Relaxed structures from a DFT study of S on Sb's site at the coherent twin boundary on (111) in GaSb (F-43m)

They can include metastable forms and reference structures, such as a clean host or a free molecule. Learned potentials proposed many of the starting structures, and made any amorphous part.

A guest at one site (Ga120SSb119, charge +1), relaxed in r2SCAN:
240
Lattice="13.009 -7.5107 0 0 15.0215 0 0 0 35.4334" pbc="T T T"
Ga 0 -0.001 0.101
Sb 10.845 -3.8 2.627
Sb 6.495 -3.748 2.636
S 0 0.001 2.645
Sb 4.292 0.021 2.627
Sb 8.673 0.002 2.641
Sb 2.164 3.709 2.627
Sb 6.514 3.762 2.636
Sb 10.879 3.784 2.627
Sb 0 7.501 2.636
Sb 4.337 7.512 2.641
Sb 8.717 7.531 2.627
Sb 2.13 11.294 2.627
Ga 8.66 -4.998 3.533
Ga 10.851 -1.276 3.532
Ga 2.082 -1.201 3.493
Ga 6.477 -1.245 3.532
Ga 0 2.406 3.494
Ga 4.35 2.513 3.534
Ga 8.691 2.527 3.533
Ga 2.16 6.234 3.532
Ga 6.533 6.265 3.532
Ga 10.929 6.31 3.494
Ga 0.001 10.001 3.533
Ga 4.32 10.037 3.532
Sb 8.67 -5.003 6.179
Sb 10.837 -1.256 6.177
Sb 2.128 -1.227 6.154
Sb 6.501 -1.243 6.177
Sb 0 2.458 6.155
Sb 4.34 2.507 6.18
Sb 8.681 2.505 6.178
Sb 2.173 6.254 6.177
Sb 6.509 6.268 6.177
Sb 10.882 6.284 6.155
Sb 0.001 10.013 6.179
Sb 4.329 10.016 6.177
Ga 4.322 -2.493 7.032
Ga 0.001 4.992 7.032
Ga 8.688 5.018 7.033
Ga 10.833 -6.252 7.083
Ga 8.668 -2.503 7.072
Ga 10.847 1.25 7.072
Ga 2.178 1.259 7.083
Ga 6.507 1.26 7.072
Ga 4.343 5.008 7.072
Ga 2.165 8.76 7.072
Ga 6.504 8.771 7.072
Ga 0.001 12.51 7.084
Sb 10.84 -6.257 9.747
Sb 4.322 -2.494 9.712
Sb 8.668 -2.501 9.738
Sb 10.843 1.249 9.738
Sb 2.169 1.254 9.747
Sb 6.508 1.257 9.739
Sb 0 4.992 9.712
Sb 4.341 5.009 9.739
Sb 8.687 5.017 9.713
Sb 2.166 8.759 9.738
Sb 6.502 8.768 9.738
Sb 0 12.518 9.748
Ga 8.668 -5.004 10.63
Ga 2.167 -1.25 10.633
Ga 6.495 -1.251 10.618
Ga 10.845 -1.259 10.618
Ga -0.001 2.503 10.633
Ga 4.34 2.507 10.63
Ga 8.677 2.512 10.618
Ga 2.163 6.252 10.618
Ga 6.513 6.26 10.618
Ga 10.842 6.261 10.633
Ga 0 10.011 10.63
Ga 4.331 10.023 10.618
Sb 8.673 -5.006 13.279
Sb 2.17 -1.251 13.282
Sb 6.501 -1.252 13.27
Sb 10.845 -1.253 13.27
Sb 0.001 2.505 13.282
Sb 4.338 2.505 13.279
Sb 8.675 2.509 13.27
Sb 2.166 6.257 13.27
Sb 6.51 6.259 13.27
Sb 10.841 6.26 13.282
Sb 0.001 10.015 13.28
Sb 4.336 10.02 13.27
Ga 8.673 0.001 14.149
Ga 4.337 7.512 14.149
Ga 6.504 -3.754 14.162
Ga 10.84 -3.754 14.164
Ga 0.001 0.001 14.164
Ga 4.338 0.001 14.164
Ga 2.17 3.757 14.164
Ga 6.506 3.757 14.162
Ga 10.841 3.755 14.164
Ga 0 7.51 14.162
Ga 8.672 7.512 14.164
Ga 2.169 11.266 14.164
Sb 6.505 -3.755 16.816
Sb 10.841 -3.754 16.818
Sb 0.001 0 16.818
Sb 4.338 0.001 16.818
Sb 8.673 0 16.807
Sb 2.169 3.756 16.818
Sb 6.506 3.756 16.816
Sb 10.841 3.755 16.818
Sb 0.001 7.51 16.816
Sb 4.337 7.511 16.807
Sb 8.673 7.511 16.818
Sb 2.169 11.266 16.818
Ga 10.841 -6.259 17.701
Ga 4.337 -2.504 17.702
Ga 8.672 -2.502 17.699
Ga 2.169 1.252 17.701
Ga 6.507 1.251 17.7
Ga 10.84 1.25 17.699
Ga 0 5.007 17.702
Ga 4.337 5.009 17.699
Ga 8.673 5.007 17.702
Ga 2.17 8.761 17.699
Ga 6.503 8.762 17.699
Ga 0 12.518 17.701
Sb 10.841 -6.259 20.357
Sb 4.337 -2.504 20.357
Sb 8.673 -2.503 20.356
Sb 2.169 1.251 20.357
Sb 6.506 1.251 20.356
Sb 10.84 1.25 20.356
Sb 0.001 5.007 20.357
Sb 4.337 5.008 20.356
Sb 8.673 5.007 20.357
Sb 2.17 8.761 20.356
Sb 6.504 8.761 20.356
Sb 0.001 12.517 20.357
Ga 8.672 -5.008 21.237
Ga 2.168 -1.253 21.24
Ga 6.504 -1.253 21.242
Ga 10.841 -1.253 21.242
Ga 0 2.503 21.24
Ga 4.337 2.503 21.237
Ga 8.673 2.503 21.242
Ga 2.168 6.258 21.242
Ga 6.505 6.258 21.242
Ga 10.841 6.258 21.24
Ga 0 10.013 21.237
Ga 4.336 10.014 21.242
Sb 8.674 -5.009 23.894
Sb 2.169 -1.253 23.895
Sb 6.504 -1.254 23.898
Sb 10.843 -1.253 23.898
Sb 0 2.503 23.895
Sb 4.336 2.502 23.894
Sb 8.672 2.504 23.898
Sb 2.167 6.258 23.898
Sb 6.505 6.256 23.898
Sb 10.841 6.258 23.895
Sb 0 10.014 23.893
Sb 4.338 10.014 23.898
Ga 10.84 -3.758 24.783
Ga 4.335 -0.001 24.783
Ga 8.672 -0.001 24.781
Ga 2.168 3.753 24.783
Ga 6.501 3.752 24.787
Ga 10.841 3.754 24.783
Ga 0 7.513 24.787
Ga 4.336 7.509 24.781
Ga 8.673 7.51 24.783
Ga 2.167 11.265 24.783
Ga 6.508 11.263 24.787
Ga 0 15.02 24.78
Sb 6.514 -3.761 27.465
Sb 10.843 -3.756 27.46
Sb 0.001 -0.001 27.456
Sb 4.337 -0.002 27.46
Sb 8.673 -0.001 27.455
Sb 6.497 3.749 27.465
Sb 2.168 3.754 27.46
Sb 10.841 3.755 27.46
Sb 0.001 7.519 27.465
Sb 4.337 7.51 27.455
Sb 8.674 7.509 27.46
Sb 2.17 11.266 27.46
Ga 2.168 -1.251 28.343
Ga 6.507 -1.254 28.34
Ga 10.843 -1.25 28.34
Ga 0.001 2.501 28.342
Ga 8.672 2.502 28.341
Ga 2.169 6.26 28.34
Ga 6.504 6.257 28.341
Ga 10.844 6.259 28.343
Ga 4.34 10.013 28.34
Ga 8.684 -5.014 28.359
Ga 4.327 2.497 28.359
Ga 0.001 10.026 28.358
Sb 8.688 -5.017 31.022
Sb 2.169 -1.254 31.001
Sb 6.507 -1.255 30.994
Sb 10.841 -1.25 30.994
Sb 0 2.504 31.001
Sb 4.32 2.493 31.022
Sb 8.669 2.501 30.995
Sb 2.167 6.261 30.994
Sb 6.501 6.256 30.995
Sb 10.839 6.257 31.002
Sb 0 10.031 31.021
Sb 4.339 10.012 30.994
Ga 10.866 -6.274 31.906
Ga 4.341 -2.507 31.874
Ga 8.676 -2.504 31.877
Ga 2.143 1.237 31.906
Ga 6.503 1.248 31.877
Ga 10.839 1.254 31.877
Ga 0 5.011 31.874
Ga 4.333 5.006 31.877
Ga 8.669 5.004 31.874
Ga 2.17 8.765 31.876
Ga 6.506 8.759 31.877
Ga 0 12.545 31.905
Sb 4.338 -2.505 34.53
Sb 8.669 -2.5 34.533
Sb 10.839 1.247 34.533
Sb 6.509 1.253 34.533
Sb 0 5.009 34.53
Sb 4.339 5.01 34.533
Sb 8.671 5.006 34.53
Sb 2.169 8.758 34.533
Sb 6.5 8.764 34.533
Sb 10.85 -6.265 34.588
Sb 2.158 1.246 34.588
Sb 0 12.528 34.587
Ga 6.505 -3.755 35.416
Ga 10.839 -3.744 35.411
Ga 4.347 -0.003 35.411
Ga 8.673 0 35.422
Ga 10.833 3.748 35.411
Ga 2.171 3.766 35.411
Ga 6.504 3.755 35.416
Ga 0 7.511 35.416
Ga 4.337 7.511 35.422
Ga 8.663 7.508 35.411
Ga 2.176 11.259 35.411

A guest at one site (Ga120SSb119, charge +1), relaxed in r2SCAN:
240
Lattice="13.009 -7.5107 0 0 15.0215 0 0 0 35.4334" pbc="T T T"
Sb 6.506 -3.756 2.641
Sb 10.841 -3.755 2.64
Sb 0 0 2.64
Sb 4.337 0 2.64
Sb 8.673 0 2.649
Sb 2.169 3.756 2.64
Sb 6.504 3.755 2.641
Sb 10.841 3.755 2.64
Sb 0 7.512 2.641
Sb 4.337 7.511 2.649
Sb 8.673 7.511 2.64
Sb 2.169 11.266 2.64
Ga 8.675 -5.007 3.524
Ga 2.17 -1.251 3.521
Ga 6.503 -1.253 3.527
Ga 10.844 -1.252 3.527
Ga 0.001 2.505 3.521
Ga 4.336 2.503 3.524
Ga 8.673 2.507 3.527
Ga 2.167 6.258 3.527
Ga 6.508 6.258 3.527
Ga 10.841 6.259 3.521
Ga 0.001 10.016 3.524
Ga 4.338 10.018 3.527
Sb 8.674 -5.008 6.181
Sb 2.167 -1.251 6.179
Sb 6.5 -1.253 6.185
Sb 10.845 -1.255 6.185
Sb 0 2.503 6.178
Sb 4.335 2.503 6.181
Sb 8.674 2.509 6.185
Sb 2.165 6.256 6.185
Sb 6.509 6.257 6.185
Sb 10.842 6.26 6.178
Sb 0 10.016 6.181
Sb 4.335 10.019 6.185
Ga 10.844 -6.26 7.065
Ga 4.329 -2.499 7.082
Ga 8.672 -2.503 7.063
Ga 2.166 1.251 7.065
Ga 6.506 1.253 7.063
Ga 10.842 1.251 7.063
Ga 0.001 4.999 7.081
Ga 4.338 5.008 7.063
Ga 8.681 5.012 7.082
Ga 2.169 8.762 7.063
Ga 6.505 8.764 7.063
Ga 0.001 12.521 7.065
Sb 10.838 -6.258 9.744
Sb 8.669 -2.504 9.738
Sb 10.841 1.248 9.738
Sb 2.169 1.252 9.745
Sb 6.506 1.254 9.738
Sb 4.339 5.007 9.738
Sb 2.166 8.759 9.738
Sb 6.502 8.765 9.738
Sb -0.001 12.516 9.744
Sb 4.32 -2.495 9.765
Sb -0.001 4.989 9.765
Sb 8.688 5.016 9.765
Ga 10.838 -1.255 10.625
Ga 6.502 -1.249 10.625
Ga 4.339 2.505 10.623
Ga 8.675 2.503 10.625
Ga 13.008 2.499 10.623
Ga 2.169 6.255 10.624
Ga 6.505 6.261 10.625
Ga 4.331 10.013 10.625
Ga 8.668 10.016 10.623
Ga 13.008 -5.036 10.652
Ga 10.865 6.273 10.652
Ga 2.142 13.783 10.653
Sb 8.671 -5.006 13.276
Sb 6.509 -1.253 13.278
Sb 2.159 -1.247 13.332
Sb 10.839 -1.247 13.278
Sb 0 2.494 13.331
Sb 4.338 2.504 13.276
Sb 8.669 2.5 13.278
Sb 2.169 6.264 13.278
Sb 6.499 6.258 13.278
Sb 10.849 6.264 13.331
Sb 0 10.012 13.276
Sb 4.34 10.011 13.278
Ga 6.504 -3.756 14.16
Ga 10.833 -3.748 14.155
Ga 4.346 0.002 14.155
Ga 8.672 0 14.167
Ga 10.837 3.744 14.155
Ga 2.175 3.763 14.155
Ga 6.504 3.755 14.159
Ga -0.001 7.51 14.16
Ga 4.335 7.51 14.167
Ga 8.661 7.513 14.156
Ga 2.171 11.255 14.155
Ga -0.001 0 14.276
Sb 6.514 -3.761 16.814
Sb 10.879 -3.782 16.805
S -0.001 0 16.819
Sb 4.293 -0.019 16.805
Sb 8.672 0 16.819
Sb 2.13 3.728 16.804
Sb 6.495 3.75 16.813
Sb 10.844 3.802 16.804
Sb 0 7.521 16.813
Sb 4.336 7.51 16.819
Sb 8.716 7.491 16.805
Sb 2.164 11.312 16.804
Ga 10.928 -6.309 17.669
Ga 4.349 -2.511 17.712
Ga 8.689 -2.525 17.71
Ga 2.081 1.202 17.67
Ga 6.476 1.247 17.71
Ga 10.85 1.277 17.71
Ga -0.001 5.022 17.712
Ga 4.318 4.985 17.71
Ga 8.659 5 17.712
Ga 2.158 8.787 17.71
Ga 6.531 8.757 17.71
Ga -0.001 12.615 17.67
Sb 10.881 -6.282 20.332
Sb 2.128 1.229 20.333
Sb 0 12.564 20.333
Sb 4.339 -2.506 20.361
Sb 8.679 -2.504 20.357
Sb 6.501 1.246 20.357
Sb 10.837 1.258 20.357
Sb 0 5.011 20.36
Sb 4.329 5.007 20.357
Sb 8.669 5.005 20.361
Sb 2.172 8.768 20.357
Sb 6.508 8.757 20.357
Ga 8.687 -5.016 21.209
Ga 6.506 -1.257 21.247
Ga 10.843 -1.248 21.247
Ga 4.321 2.495 21.209
Ga 8.668 2.503 21.247
Ga 2.165 6.262 21.247
Ga 6.502 6.255 21.247
Ga -0.001 10.031 21.209
Ga 4.341 10.014 21.247
Ga 2.176 -1.257 21.256
Ga -0.001 2.512 21.256
Ga 10.832 6.254 21.256
Sb 8.688 -5.016 23.87
Sb 2.168 -1.252 23.901
Sb 6.507 -1.254 23.895
Sb 10.842 -1.248 23.895
Sb 0 2.504 23.901
Sb 4.321 2.495 23.87
Sb 8.669 2.502 23.895
Sb 2.168 6.263 23.895
Sb 6.502 6.256 23.895
Sb 10.841 6.259 23.901
Sb 0 10.032 23.87
Sb 4.34 10.013 23.895
Ga 6.516 -3.763 24.771
Ga 10.84 -3.754 24.784
Ga -0.001 0 24.79
Ga 4.338 -0.001 24.784
Ga 8.672 0 24.786
Ga 6.492 3.748 24.771
Ga 2.168 3.757 24.784
Ga 10.839 3.754 24.784
Ga 0 7.524 24.771
Ga 4.336 7.51 24.786
Ga 8.67 7.509 24.784
Ga 2.169 11.264 24.784
Sb 6.511 -3.758 27.445
Sb 6.5 3.753 27.445
Sb 0.001 7.517 27.445
Sb 10.841 -3.755 27.453
Sb 0.001 0 27.458
Sb 4.338 0.001 27.453
Sb 8.674 0 27.455
Sb 2.17 3.756 27.453
Sb 10.842 3.755 27.453
Sb 4.337 7.511 27.455
Sb 8.673 7.512 27.453
Sb 2.169 11.266 27.453
Ga 8.675 -5.007 28.345
Ga 2.171 -1.252 28.343
Ga 6.507 -1.254 28.339
Ga 10.845 -1.249 28.339
Ga 0.002 2.506 28.343
Ga 4.337 2.504 28.345
Ga 8.671 2.505 28.339
Ga 2.167 6.262 28.339
Ga 6.505 6.257 28.339
Ga 10.841 6.259 28.343
Ga 0.002 10.016 28.345
Ga 4.341 10.016 28.339
Sb 8.673 -5.007 30.996
Sb 2.169 -1.252 30.994
Sb 6.505 -1.253 30.991
Sb 10.842 -1.251 30.992
Sb 0 2.505 30.994
Sb 4.337 2.504 30.996
Sb 8.672 2.505 30.991
Sb 2.167 6.26 30.992
Sb 6.505 6.258 30.992
Sb 10.84 6.259 30.994
Sb 0 10.014 30.996
Sb 4.338 10.015 30.991
Ga 10.842 -6.259 31.878
Ga 4.338 -2.504 31.878
Ga 8.674 -2.502 31.877
Ga 2.169 1.252 31.878
Ga 6.506 1.251 31.877
Ga 10.84 1.252 31.877
Ga 0.001 5.008 31.878
Ga 4.336 5.009 31.877
Ga 8.673 5.007 31.878
Ga 2.171 8.763 31.877
Ga 6.504 8.762 31.877
Ga 0.001 12.519 31.878
Sb 10.841 -6.259 34.533
Sb 4.337 -2.504 34.534
Sb 8.673 -2.502 34.534
Sb 2.169 1.252 34.533
Sb 6.506 1.251 34.534
Sb 10.84 1.252 34.534
Sb 0 5.008 34.534
Sb 4.337 5.009 34.534
Sb 8.672 5.007 34.534
Sb 2.17 8.762 34.534
Sb 6.504 8.762 34.534
Sb 0 12.518 34.533
Ga 6.506 -3.755 35.417
Ga 10.842 -3.754 35.416
Ga 0.001 0.001 35.417
Ga 4.338 0 35.416
Ga 8.674 0.001 35.423
Ga 2.169 3.756 35.416
Ga 6.505 3.755 35.417
Ga 10.842 3.756 35.416
Ga 0.001 7.512 35.417
Ga 4.337 7.511 35.423
Ga 8.673 7.511 35.416
Ga 2.169 11.266 35.416
